Relaxed crystal structures

MgCrV(PO4)2(OH)2 (P-1), relaxed in r2SCAN+U:
{"group": "P-1", "cell": {"a": 5.135, "b": 5.362, "c": 7.251, "alpha": 110.6, "beta": 107.93, "gamma": 92.81}, "sites": [["Mg", "1a", 0, 0, 0], ["Cr", "1c", 0, 0.5, 0], ["V", "1f", 0.5, 0, 0.5], ["H", "2i", 0.0164, 0.1406, 0.6918], ["P", "2i", 0.3864, 0.5989, 0.7469], ["O", "2i", 0.1239, 0.8578, 0.2422], ["O", "2i", 0.1977, 0.6897, 0.8803], ["O", "2i", 0.3067, 0.3194, 0.1022], ["O", "2i", 0.3129, 0.2904, 0.6359], ["O", "2i", 0.3437, 0.7502, 0.6013]]}

Cr2O3(PO4) (P21), relaxed in r2SCAN+U:
{"group": "P2_1", "cell": {"a": 4.882, "b": 7.898, "c": 7.315, "beta": 105.88}, "sites": [["Cr", "2a", 0.2243, 0, 0.2517], ["P", "2a", 0.2171, 0.7331, 0.6032], ["Cr", "2a", 0.406, 0.3155, 0.0058], ["O", "2a", 0.0534, 0.1905, 0.3422], ["O", "2a", 0.1466, 0.8363, 0.4232], ["O", "2a", 0.1506, 0.4501, 0.9309], ["O", "2a", 0.2841, 0.1285, 0.0263], ["O", "2a", 0.3929, 0.8089, 0.1377], ["O", "2a", 0.3949, 0.8624, 0.7649], ["O", "2a", 0.4039, 0.5791, 0.6031]]}
